Relaxed structures from a DFT study of P on Ti's site at the top of the slip by 1/3[-12-10] on (10-10) in Ti (P63/mmc)

They can include metastable forms and reference structures, such as a clean host or a free molecule. Learned potentials proposed many of the starting structures, and made any amorphous part.

A guest at one site (PTi143, net moment 1.9 μB), relaxed in r2SCAN with the slip held:
144
Lattice="5.8718 -9.2776 0 5.8718 9.2776 0 0.4404 0 23.0666" pbc="T T T"
Ti 2.942 -1.165 0.749
Ti 2.942 3.485 0.749
Ti 5.866 -5.796 0.755
Ti 5.873 -1.162 0.777
Ti 8.806 -1.159 0.778
Ti 5.873 3.481 0.777
Ti 8.806 3.478 0.778
Ti 5.866 8.116 0.755
Ti 4.404 -3.483 1.648
Ti 1.471 1.16 1.563
Ti 4.412 1.16 1.645
Ti 7.336 1.16 1.645
Ti 10.261 1.16 1.648
Ti 4.404 5.802 1.648
Ti 7.343 -3.452 1.651
Ti 7.343 5.772 1.651
Ti 7.343 -5.765 3.216
Ti 1.471 -1.193 3.216
Ti 4.409 -5.781 3.328
Ti 4.395 -1.182 3.316
Ti 10.281 -1.177 3.328
Ti 7.34 -1.114 3.345
Ti 7.34 3.433 3.345
Ti 4.395 3.502 3.316
Ti 5.915 -8.118 4.094
Ti 2.886 1.16 4.108
Ti 2.916 -3.498 4.239
Ti 5.902 -3.474 4.231
Ti 8.788 -3.46 4.239
Ti 5.801 1.16 4.245
Ti 8.865 1.16 4.247
Ti 5.902 5.793 4.231
Ti 5.912 -5.838 5.789
Ti 2.918 -1.147 5.794
Ti 2.918 3.466 5.794
Ti 5.912 8.158 5.789
Ti 5.855 -1.148 5.89
Ti 8.803 -1.125 5.923
Ti 8.803 3.444 5.923
Ti 5.855 3.468 5.89
P 1.472 1.16 6.316
Ti 4.418 -3.506 6.735
Ti 4.418 5.826 6.735
Ti 7.293 1.16 6.79
Ti 7.343 -3.65 6.891
Ti 4.162 1.16 6.903
Ti 10.524 1.16 6.895
Ti 7.343 5.969 6.891
Ti 7.335 -6.336 8.15
Ti 1.463 -0.623 8.15
Ti 4.349 -1.204 8.334
Ti 7.318 -1.232 8.327
Ti 4.349 3.524 8.334
Ti 7.318 3.552 8.327
Ti 4.485 -5.793 8.388
Ti 10.357 -1.165 8.388
Ti 8.754 1.16 9.246
Ti 2.961 -3.521 9.341
Ti 8.833 -3.437 9.341
Ti 5.87 1.16 9.348
Ti 5.885 -3.496 9.44
Ti 5.885 5.815 9.44
Ti 5.736 -8.118 9.632
Ti 3.051 1.16 9.587
Ti 7.747 -5.76 10.904
Ti 1.875 -1.198 10.904
Ti 4.857 -1.174 11.021
Ti 7.777 -1.146 10.981
Ti 4.857 3.494 11.021
Ti 7.777 3.465 10.981
Ti 4.868 -5.783 11.104
Ti 10.74 -1.175 11.104
Ti 3.355 -3.454 12.01
Ti 9.227 -3.504 12.01
Ti 6.303 1.16 12.032
Ti 9.28 1.16 11.975
Ti 6.345 -8.118 12.138
Ti 6.319 -3.471 12.079
Ti 3.349 1.16 12.121
Ti 6.319 5.791 12.079
Ti 6.345 -5.791 13.647
Ti 3.357 -1.179 13.622
Ti 9.242 -1.155 13.602
Ti 6.304 -1.15 13.62
Ti 3.357 3.498 13.622
Ti 6.304 3.469 13.62
Ti 9.242 3.474 13.602
Ti 6.345 8.11 13.647
Ti 4.838 -3.487 14.535
Ti 4.837 1.16 14.546
Ti 7.788 1.16 14.519
Ti 10.718 1.16 14.541
Ti 4.838 5.806 14.535
Ti 7.779 -3.462 14.558
Ti 1.918 1.16 14.592
Ti 7.779 5.782 14.558
Ti 4.841 -5.797 16.182
Ti 7.785 -5.791 16.199
Ti 1.913 -1.167 16.199
Ti 4.841 -1.164 16.178
Ti 7.782 -1.15 16.183
Ti 10.713 -1.161 16.182
Ti 4.841 3.483 16.178
Ti 7.782 3.47 16.183
Ti 6.308 -8.118 17.076
Ti 3.376 -3.482 17.074
Ti 6.311 -3.478 17.069
Ti 9.247 -3.476 17.074
Ti 3.384 1.16 17.088
Ti 6.311 1.16 17.063
Ti 9.25 1.16 17.068
Ti 6.311 5.797 17.069
Ti 6.31 -5.798 18.746
Ti 3.38 -1.163 18.749
Ti 6.312 -1.16 18.74
Ti 9.247 -1.159 18.743
Ti 3.38 3.483 18.749
Ti 6.312 3.479 18.74
Ti 9.247 3.478 18.743
Ti 6.31 8.117 18.746
Ti 4.845 -3.481 19.611
Ti 7.779 -3.477 19.617
Ti 1.909 1.16 19.606
Ti 4.851 1.16 19.615
Ti 7.779 1.16 19.61
Ti 10.71 1.16 19.614
Ti 4.845 5.801 19.611
Ti 7.779 5.796 19.617
Ti 4.841 -5.794 21.292
Ti 7.779 -5.8 21.294
Ti 1.908 -1.158 21.294
Ti 4.849 -1.166 21.29
Ti 7.78 -1.155 21.297
Ti 10.713 -1.164 21.292
Ti 4.849 3.485 21.29
Ti 7.78 3.475 21.297
Ti 6.298 -8.118 22.14
Ti 3.39 1.16 22.138
Ti 3.374 -3.486 22.159
Ti 6.315 -3.474 22.161
Ti 9.246 -3.472 22.159
Ti 6.309 1.16 22.165
Ti 9.25 1.16 22.163
Ti 6.315 5.793 22.161

A guest at one site (PTi143), relaxed in r2SCAN with the slip held:
144
Lattice="5.8718 -9.2776 0 5.8718 9.2776 0 0.4404 0 23.0666" pbc="T T T"
Ti 5.96 -5.8 0.737
Ti 5.783 3.481 0.736
Ti 2.936 -1.167 0.76
Ti 5.873 -1.16 0.792
Ti 8.808 -1.152 0.76
P 2.936 3.479 0.785
Ti 8.808 3.479 0.755
Ti 5.873 8.118 0.792
Ti 4.435 -3.489 1.627
Ti 7.407 -3.528 1.589
Ti 1.537 1.208 1.594
Ti 4.337 1.207 1.587
Ti 7.308 1.168 1.627
Ti 10.306 1.169 1.627
Ti 4.335 5.752 1.592
Ti 7.309 5.79 1.626
Ti 7.408 -5.797 3.241
Ti 4.334 3.478 3.237
Ti 4.419 -5.798 3.294
Ti 7.343 -1.177 3.292
Ti 10.274 -1.175 3.292
Ti 1.47 -1.143 3.293
Ti 4.401 -1.142 3.291
Ti 7.325 3.479 3.292
Ti 5.888 -8.108 4.163
Ti 2.936 -3.483 4.166
Ti 5.887 -3.489 4.164
Ti 5.855 1.167 4.161
Ti 8.808 1.164 4.166
Ti 5.854 5.791 4.161
Ti 8.81 -3.462 4.258
Ti 2.936 1.143 4.258
Ti 5.897 -5.799 5.814
Ti 2.937 -1.176 5.838
Ti 5.872 -1.162 5.81
Ti 8.808 -1.143 5.838
Ti 2.937 3.479 5.831
Ti 5.845 3.479 5.804
Ti 8.807 3.479 5.806
Ti 5.872 8.12 5.81
Ti 4.409 -3.489 6.742
Ti 7.332 1.166 6.737
Ti 10.281 1.17 6.742
Ti 7.332 5.792 6.736
Ti 7.341 -3.473 6.777
Ti 1.469 1.154 6.778
Ti 4.406 1.151 6.779
Ti 4.405 5.808 6.78
Ti 4.406 -5.799 8.327
Ti 7.341 -5.799 8.331
Ti 1.463 -1.168 8.323
Ti 4.41 -1.172 8.331
Ti 7.335 -1.152 8.322
Ti 10.282 -1.148 8.331
Ti 4.408 3.479 8.325
Ti 7.332 3.479 8.301
Ti 2.927 -3.484 9.349
Ti 8.799 1.165 9.349
Ti 5.868 -8.115 9.384
Ti 5.869 -3.481 9.385
Ti 8.812 -3.474 9.385
Ti 2.94 1.155 9.385
Ti 5.881 1.16 9.389
Ti 5.88 5.798 9.389
Ti 4.854 -5.799 11.01
Ti 7.785 -5.799 11.006
Ti 1.906 -1.168 10.992
Ti 4.846 -1.162 11.005
Ti 7.778 -1.153 10.991
Ti 10.717 -1.157 11.005
Ti 4.84 3.479 11.001
Ti 7.77 3.479 10.972
Ti 3.375 -3.484 12.031
Ti 9.246 1.165 12.031
Ti 6.318 -8.119 12.051
Ti 6.318 -3.478 12.051
Ti 9.247 -3.479 12.052
Ti 3.375 1.16 12.052
Ti 6.308 1.161 12.055
Ti 6.308 5.797 12.054
Ti 6.316 -5.799 13.623
Ti 3.375 -1.165 13.613
Ti 6.313 -1.161 13.62
Ti 9.247 -1.155 13.613
Ti 3.377 3.479 13.626
Ti 6.311 3.479 13.618
Ti 9.244 3.479 13.617
Ti 6.313 8.119 13.62
Ti 4.845 -3.481 14.547
Ti 7.778 1.16 14.549
Ti 10.717 1.162 14.547
Ti 7.778 5.799 14.549
Ti 7.781 -3.479 14.557
Ti 1.909 1.16 14.558
Ti 4.843 1.159 14.557
Ti 4.843 5.8 14.557
Ti 4.848 -5.799 16.195
Ti 7.779 -5.798 16.199
Ti 1.911 -1.164 16.19
Ti 4.841 -1.164 16.188
Ti 7.782 -1.156 16.19
Ti 10.713 -1.156 16.188
Ti 4.846 3.479 16.197
Ti 7.775 3.479 16.196
Ti 6.318 -8.121 17.084
Ti 3.377 -3.482 17.073
Ti 6.318 -3.476 17.084
Ti 9.248 -3.488 17.083
Ti 3.376 1.169 17.083
Ti 6.306 1.156 17.085
Ti 9.248 1.163 17.073
Ti 6.305 5.802 17.085
Ti 3.376 -1.15 18.739
Ti 9.248 -1.169 18.739
Ti 6.311 -5.799 18.764
Ti 6.312 -1.16 18.772
Ti 3.377 3.479 18.777
Ti 6.313 3.479 18.764
Ti 9.248 3.479 18.76
Ti 6.312 8.119 18.771
Ti 4.838 -3.469 19.61
Ti 7.79 -3.498 19.644
Ti 1.918 1.179 19.645
Ti 4.835 1.179 19.644
Ti 7.787 1.15 19.609
Ti 10.709 1.15 19.609
Ti 4.835 5.779 19.645
Ti 7.787 5.808 19.608
Ti 4.854 -5.798 21.299
Ti 7.807 -1.194 21.297
Ti 10.69 -1.193 21.297
Ti 1.935 -1.126 21.297
Ti 4.818 -1.125 21.298
Ti 7.77 3.479 21.298
Ti 7.793 -5.797 21.396
Ti 4.832 3.477 21.396
Ti 6.257 -8.15 22.129
Ti 3.376 -3.47 22.125
Ti 6.255 -3.447 22.13
Ti 6.37 1.127 22.131
Ti 9.248 1.15 22.125
Ti 6.368 5.83 22.129
Ti 9.25 -3.541 22.238
Ti 3.373 1.222 22.238

A guest at one site (PTi143, net moment 0.2 μB), relaxed in r2SCAN with the slip held:
144
Lattice="5.8718 -9.2776 0 5.8718 9.2776 0 0.4404 0 23.0666" pbc="T T T"
Ti 5.941 -5.803 0.711
Ti 2.866 3.484 0.709
Ti 5.872 -1.173 0.759
Ti 8.805 -1.177 0.756
Ti 2.936 -1.146 0.759
Ti 5.857 3.479 0.755
Ti 8.823 3.479 0.756
Ti 5.875 8.136 0.756
Ti 4.421 -3.49 1.61
Ti 4.386 1.17 1.61
Ti 7.34 1.166 1.617
Ti 10.289 1.168 1.612
Ti 4.39 5.791 1.612
Ti 7.34 5.792 1.617
Ti 7.336 -3.457 1.699
Ti 1.471 1.138 1.699
Ti 4.422 -5.798 3.295
Ti 7.34 -5.799 3.309
Ti 1.467 -1.174 3.321
Ti 4.404 -1.161 3.293
Ti 10.276 -1.159 3.294
Ti 7.341 -1.145 3.321
Ti 4.385 3.478 3.293
Ti 7.339 3.479 3.291
Ti 5.873 -8.123 4.214
Ti 2.94 -3.486 4.185
Ti 5.873 -3.473 4.217
Ti 8.808 -3.473 4.214
Ti 2.935 1.153 4.217
Ti 5.868 1.166 4.184
Ti 8.812 1.167 4.187
Ti 5.867 5.792 4.186
Ti 5.874 -5.799 5.841
Ti 2.941 -1.17 5.838
Ti 5.867 -1.151 5.837
Ti 8.813 -1.151 5.838
Ti 2.934 3.479 5.838
Ti 5.867 3.478 5.822
Ti 8.812 3.479 5.826
Ti 5.868 8.11 5.837
Ti 4.405 -3.482 6.776
Ti 7.34 -3.474 6.78
Ti 1.469 1.156 6.78
Ti 4.404 1.16 6.776
Ti 7.339 1.164 6.76
Ti 10.276 1.163 6.776
Ti 4.405 5.799 6.776
Ti 7.338 5.795 6.761
Ti 4.401 -5.799 8.348
Ti 7.341 -5.799 8.345
Ti 1.469 -1.165 8.342
Ti 4.405 -1.161 8.344
Ti 7.341 -1.155 8.342
Ti 10.277 -1.159 8.344
Ti 4.406 3.479 8.337
Ti 7.335 3.479 8.334
Ti 5.873 -8.117 9.396
Ti 2.931 -3.481 9.384
Ti 5.873 -3.48 9.396
Ti 8.81 -3.48 9.395
Ti 2.939 1.161 9.396
Ti 5.873 1.16 9.39
Ti 8.803 1.162 9.384
Ti 5.873 5.799 9.391
Ti 4.85 -5.799 11.024
Ti 7.781 -5.799 11.021
Ti 1.907 -1.165 11.013
Ti 4.844 -1.16 11.017
Ti 7.779 -1.155 11.013
Ti 10.716 -1.16 11.017
Ti 4.84 3.479 11.01
Ti 7.78 3.479 11.013
Ti 6.314 -8.118 12.067
Ti 3.379 -3.48 12.055
Ti 6.314 -3.479 12.067
Ti 9.247 -3.48 12.067
Ti 3.375 1.161 12.067
Ti 6.308 1.162 12.059
Ti 9.251 1.161 12.055
Ti 6.308 5.797 12.06
Ti 6.313 -5.799 13.64
Ti 3.375 -1.163 13.63
Ti 6.313 -1.157 13.631
Ti 9.246 -1.157 13.63
Ti 3.378 3.48 13.637
Ti 6.306 3.479 13.637
Ti 9.252 3.479 13.637
Ti 6.313 8.116 13.631
Ti 4.851 -3.477 14.566
Ti 7.78 -3.488 14.566
Ti 1.91 1.169 14.566
Ti 4.837 1.157 14.567
Ti 7.78 1.162 14.553
Ti 10.722 1.157 14.567
Ti 4.838 5.802 14.568
Ti 7.779 5.796 14.553
Ti 4.843 -5.798 16.211
Ti 7.781 -5.798 16.226
Ti 1.909 -1.151 16.187
Ti 4.844 -1.16 16.219
Ti 7.78 -1.168 16.186
Ti 10.716 -1.16 16.22
Ti 4.845 3.479 16.21
Ti 7.78 3.479 16.206
Ti 6.321 -8.1 17.108
Ti 3.37 -3.47 17.074
Ti 6.321 -3.498 17.111
Ti 9.239 -3.497 17.109
Ti 3.366 1.178 17.112
Ti 6.32 1.151 17.074
Ti 9.242 1.15 17.076
Ti 6.319 5.808 17.077
Ti 6.338 -1.192 18.753
Ti 9.221 -1.194 18.756
Ti 3.35 -1.129 18.753
Ti 3.367 3.484 18.85
Ti 6.303 3.479 18.754
Ti 9.256 3.479 18.755
Ti 6.339 8.154 18.756
Ti 6.321 -5.803 18.851
Ti 4.79 -3.446 19.594
Ti 4.898 1.126 19.593
Ti 7.779 1.149 19.593
Ti 10.658 1.127 19.598
Ti 4.902 5.833 19.598
Ti 7.78 5.809 19.593
Ti 7.773 -3.544 19.701
Ti 1.917 1.224 19.701
Ti 4.928 -5.794 21.266
P 7.78 -5.799 21.31
Ti 1.908 -1.162 21.293
Ti 4.844 -1.16 21.325
Ti 7.78 -1.158 21.293
Ti 10.716 -1.16 21.327
Ti 4.76 3.474 21.265
Ti 7.78 3.479 21.285
Ti 6.375 -8.067 22.109
Ti 3.403 -3.487 22.15
Ti 6.382 -3.529 22.123
Ti 9.185 -3.53 22.109
Ti 3.306 1.209 22.123
Ti 6.285 1.167 22.15
Ti 9.277 1.168 22.151
Ti 6.283 5.79 22.15
